Relaxed structures: R-3m MoB2(10-14) on P-4m2 AlGaAs2(100) [zincblende (110)]

4 cells of MoB2(10-14) on 4 of AlGaAs2(100), with [12-3-1] along [010]; the film is strained by +1.1% and −4.4% in the plane and +0.8% along its normal. The learned potential PET-MAD placed the film on the substrate, for up to three pairs of terminations. DFT then relaxed up to 6 Å on each side of the interface, with the rest of the substrate held and the rest of the film rigid, and the same atoms of each slab alone.

The strained slab of R-3m MoB2(10-14) alone (80 B and 40 Mo atoms), relaxed in r2SCAN+rVV10:
120
Lattice="-7.9918 0 0 -3.9959 -11.3438 0 0 0 24" pbc="T T F"
B -3.35 -9.451 6.841
B -2.351 -6.615 6.841
B -1.352 -3.779 6.841
B -0.353 -0.943 6.841
B -7.481 -11.018 7.01
Mo -5.434 -10.221 6.965
B -6.482 -8.182 7.01
Mo -4.435 -7.385 6.965
B -5.483 -5.346 7.01
Mo -3.436 -4.549 6.965
B -4.484 -2.51 7.01
Mo -2.437 -1.713 6.965
B -11.351 -11.061 7.292
B -10.352 -8.225 7.293
B -9.353 -5.389 7.292
B -8.354 -2.553 7.292
B -7.314 -9.463 7.753
B -6.315 -6.627 7.753
B -5.316 -3.791 7.753
B -4.317 -0.955 7.753
Mo -9.406 -10.213 7.876
Mo -8.407 -7.377 7.876
Mo -7.408 -4.542 7.876
Mo -6.409 -1.706 7.876
B -6.063 -9.981 9.114
B -5.064 -7.145 9.114
B -4.065 -4.309 9.114
B -3.066 -1.473 9.114
B -10.83 -11.272 9.218
Mo -3.94 -9.205 9.179
B -9.831 -8.436 9.218
Mo -2.941 -6.369 9.179
B -8.832 -5.6 9.218
Mo -1.942 -3.533 9.179
B -7.833 -2.764 9.218
Mo -0.943 -0.697 9.179
B -9.984 -9.992 10.024
B -8.985 -7.156 10.024
B -7.986 -4.32 10.024
B -6.987 -1.484 10.024
B -6.728 -11.31 10.187
Mo -7.857 -9.232 10.167
B -5.729 -8.474 10.187
Mo -6.858 -6.396 10.167
B -4.73 -5.638 10.187
Mo -5.859 -3.56 10.167
B -3.731 -2.802 10.187
Mo -4.86 -0.724 10.167
Mo -11.394 -11.046 11.509
B -4.522 -8.973 11.45
Mo -10.395 -8.21 11.509
B -3.523 -6.137 11.45
Mo -9.396 -5.374 11.509
B -2.524 -3.301 11.45
Mo -8.397 -2.538 11.509
B -1.525 -0.465 11.45
B -9.276 -10.28 11.611
B -8.277 -7.444 11.611
B -7.278 -4.608 11.611
B -6.279 -1.772 11.611
B -8.441 -8.997 12.407
B -7.442 -6.161 12.407
B -6.443 -3.325 12.407
B -5.444 -0.489 12.407
Mo -7.302 -11.068 12.474
B -5.175 -10.303 12.537
Mo -6.303 -8.232 12.474
B -4.176 -7.467 12.537
Mo -5.304 -5.396 12.474
B -3.177 -4.631 12.537
Mo -4.305 -2.56 12.474
B -2.178 -1.795 12.537
B -3.955 -10.819 13.799
B -2.956 -7.983 13.799
B -1.957 -5.147 13.799
B -0.958 -2.311 13.799
Mo -9.827 -10.058 13.852
Mo -8.828 -7.222 13.852
Mo -7.829 -4.386 13.852
Mo -6.83 -1.55 13.852
B -7.683 -9.299 13.955
B -6.684 -6.463 13.955
B -5.685 -3.627 13.955
B -4.686 -0.791 13.955
B -7.865 -10.844 14.765
Mo -5.745 -10.084 14.829
B -6.866 -8.008 14.765
Mo -4.746 -7.247 14.829
B -5.867 -5.172 14.765
Mo -3.747 -4.412 14.829
B -4.868 -2.336 14.765
Mo -2.748 -1.576 14.829
B -3.641 -9.298 14.871
B -2.642 -6.462 14.871
B -1.643 -3.626 14.871
B -0.644 -0.79 14.871
Mo -8.306 -9.056 16.122
Mo -7.307 -6.22 16.122
Mo -6.308 -3.384 16.122
Mo -5.309 -0.548 16.122
B -10.378 -9.828 16.254
B -9.379 -6.992 16.254
B -8.38 -4.156 16.254
B -7.381 -1.32 16.254
B -7.296 -11.079 16.537
B -6.297 -8.243 16.537
B -5.298 -5.407 16.537
B -4.299 -2.571 16.537
B -11.236 -11.1 16.946
B -10.237 -8.264 16.946
B -9.238 -5.428 16.946
B -8.239 -2.592 16.946
Mo -4.294 -9.051 17.039
Mo -3.295 -6.215 17.039
Mo -2.296 -3.379 17.039
Mo -1.297 -0.543 17.039
B -6.362 -9.836 17.131
B -5.363 -7 17.131
B -4.364 -4.164 17.131
B -3.365 -1.328 17.131

The interface (24 Al, 48 As, 80 B, 24 Ga and 40 Mo atoms), relaxed in r2SCAN+rVV10:
216
Lattice="-7.9918 0 0 -3.9959 -11.3438 0 0 0 48" pbc="T T F"
As -8.001 -10.103 6.864
As -4.005 -10.103 6.864
As -8.001 -4.431 6.864
As -4.005 -4.431 6.864
Al -9.998 -8.917 7.521
Al -6.002 -8.917 7.521
Al -6.002 -3.245 7.521
Al -2.006 -3.245 7.521
Ga -7.992 -11.322 9.011
Ga -3.996 -11.322 9.011
Ga -7.992 -5.65 9.011
Ga -3.996 -5.65 9.011
As -9.991 -7.084 9.103
As -5.995 -7.084 9.103
As -5.995 -1.412 9.103
As -1.999 -1.412 9.103
As -7.995 -9.939 11.078
As -3.999 -9.939 11.078
Al -9.992 -8.516 11.103
Al -5.996 -8.516 11.103
As -7.995 -4.267 11.078
As -3.999 -4.267 11.078
Al -5.996 -2.844 11.103
Al -2 -2.844 11.103
As -9.99 -7.093 13.088
As -5.994 -7.093 13.088
Ga -7.992 -5.672 13.088
Ga -3.996 -5.672 13.088
As -5.994 -1.421 13.088
As -1.998 -1.421 13.088
Ga -3.996 0 13.088
Ga 0 0 13.088
As -7.992 -9.923 15.086
As -3.996 -9.923 15.086
Al -9.99 -8.508 15.086
Al -5.994 -8.508 15.086
As -7.992 -4.251 15.086
As -3.996 -4.251 15.086
Al -5.994 -2.836 15.086
Al -1.998 -2.836 15.086
As -9.99 -7.093 17.084
As -5.994 -7.093 17.084
Ga -7.992 -5.672 17.084
Ga -3.996 -5.672 17.084
As -5.994 -1.421 17.084
As -1.998 -1.421 17.084
Ga -3.996 0 17.084
Ga 0 0 17.084
As -7.992 -9.923 19.082
As -3.996 -9.923 19.082
Al -9.99 -8.508 19.082
Al -5.994 -8.508 19.082
As -7.992 -4.251 19.082
As -3.996 -4.251 19.082
Al -5.994 -2.836 19.082
Al -1.998 -2.836 19.082
As -9.99 -7.093 21.08
As -5.994 -7.093 21.08
Ga -7.992 -5.672 21.08
Ga -3.996 -5.672 21.08
As -5.994 -1.421 21.08
As -1.998 -1.421 21.08
Ga -3.996 0 21.08
Ga 0 0 21.08
As -7.992 -9.923 23.078
As -3.996 -9.923 23.078
Al -9.99 -8.508 23.078
Al -5.994 -8.508 23.078
As -7.992 -4.251 23.078
As -3.996 -4.251 23.078
Al -5.994 -2.836 23.078
Al -1.998 -2.836 23.078
Ga -4.001 -5.753 24.988
As -1.973 -1.334 25.008
Ga -11.961 -11.298 25.113
Ga -7.987 -11.333 25.055
As -9.989 -7.118 25.066
Ga -8.007 -5.698 25.09
As -5.994 -1.43 25.119
As -6.007 -7.165 25.177
As -3.875 -4.204 26.838
As -7.995 -9.901 27.039
Al -10.004 -8.543 27.044
Al -6.018 -3.074 26.967
Al -1.999 -2.688 26.991
As -8.141 -4.242 27.071
As -3.957 -9.973 27.209
Al -5.933 -8.469 27.367
Ga -3.5 -5.553 28.788
As -6.028 -6.398 28.894
As -2.017 -1.124 28.947
Ga -4.285 -0.02 28.947
As -6.011 -1.996 29.111
As -9.842 -7.368 29.152
Ga -8.356 -5.426 29.237
Ga -11.329 -11.113 29.38
B -4.678 -9.908 30.948
B -2.684 -4.256 30.902
Mo -3.785 -2.152 30.881
B -1.611 -1.434 30.941
Mo -6.774 -10.651 31.009
Mo -5.758 -7.869 31.017
B -3.648 -7.08 30.952
B -6.858 -5.812 31.011
Mo -4.753 -5.111 30.974
B -5.817 -2.927 31.011
B -7.772 -8.652 31.129
B -4.849 -0.039 31.076
B -3.786 -8.644 31.638
B -1.804 -2.985 31.619
B -2.806 -5.793 31.714
B -0.836 -0.127 31.739
B -6.599 -4.254 31.844
Mo -10.729 -10.669 31.925
Mo -9.719 -7.823 31.887
B -7.596 -7.089 31.906
Mo -8.725 -4.987 31.882
Mo -7.711 -2.151 31.915
B -8.597 -9.912 31.952
B -5.575 -1.401 31.952
B -7.364 -10.418 33.231
B -6.371 -7.593 33.203
B -5.376 -4.748 33.192
Mo -3.259 -3.974 33.218
B -4.36 -1.91 33.195
Mo -5.245 -9.669 33.287
B -11.117 -8.884 33.309
Mo -4.262 -6.825 33.259
B -10.122 -6.055 33.317
B -1.143 -3.216 33.29
Mo -2.266 -1.152 33.271
B -0.137 -0.385 33.326
B -11.299 -10.433 34.142
B -10.313 -7.593 34.136
B -9.312 -4.757 34.127
B -8.301 -1.933 34.115
Mo -9.173 -9.657 34.223
Mo -8.181 -6.828 34.208
Mo -7.171 -4 34.191
Mo -6.163 -1.169 34.21
B -7.035 -8.915 34.285
B -6.048 -6.076 34.267
B -5.046 -3.243 34.266
B -4.042 -0.409 34.279
B -5.831 -9.408 35.538
B -4.835 -6.573 35.529
B -3.836 -3.736 35.528
B -2.832 -0.904 35.528
Mo -3.712 -8.652 35.605
Mo -2.711 -5.812 35.595
Mo -1.717 -2.976 35.574
Mo -0.714 -0.145 35.594
B -10.567 -10.728 35.69
B -9.572 -7.888 35.689
B -8.569 -5.054 35.682
B -7.575 -2.22 35.682
B -9.753 -9.436 36.487
B -8.754 -6.6 36.487
B -7.755 -3.764 36.487
B -6.756 -0.928 36.487
B -6.486 -10.742 36.618
Mo -7.614 -8.671 36.554
B -5.487 -7.906 36.618
Mo -6.615 -5.835 36.554
B -4.488 -5.07 36.618
Mo -5.616 -2.999 36.554
B -3.489 -2.234 36.618
Mo -4.617 -0.163 36.554
B -5.266 -11.258 37.879
Mo -11.139 -10.497 37.932
B -4.267 -8.422 37.879
Mo -10.14 -7.661 37.932
B -3.268 -5.586 37.879
Mo -9.141 -4.825 37.932
B -2.269 -2.75 37.879
Mo -8.142 -1.989 37.932
B -8.994 -9.738 38.036
B -7.995 -6.902 38.036
B -6.996 -4.066 38.036
B -5.997 -1.23 38.036
B -9.177 -11.283 38.845
B -8.178 -8.447 38.845
B -7.179 -5.611 38.845
B -6.18 -2.775 38.845
Mo -7.056 -10.522 38.91
Mo -6.057 -7.686 38.91
Mo -5.058 -4.851 38.91
Mo -4.059 -2.015 38.91
B -4.953 -9.737 38.952
B -3.954 -6.901 38.952
B -2.955 -4.065 38.952
B -1.956 -1.229 38.952
Mo -9.618 -9.495 40.202
Mo -8.619 -6.659 40.202
Mo -7.62 -3.823 40.202
Mo -6.621 -0.987 40.202
B -3.698 -10.267 40.334
B -2.699 -7.431 40.334
B -1.7 -4.595 40.334
B -0.701 -1.759 40.334
B -7.609 -8.682 40.617
B -6.61 -5.846 40.617
B -5.611 -3.01 40.617
B -4.612 -0.174 40.617
B -3.557 -8.703 41.026
B -2.558 -5.867 41.026
B -1.559 -3.031 41.026
B -0.56 -0.195 41.026
Mo -5.605 -9.49 41.12
Mo -4.606 -6.654 41.12
Mo -3.607 -3.818 41.12
Mo -2.608 -0.982 41.12
B -7.674 -10.275 41.212
B -6.675 -7.439 41.212
B -5.676 -4.603 41.212
B -4.677 -1.767 41.212
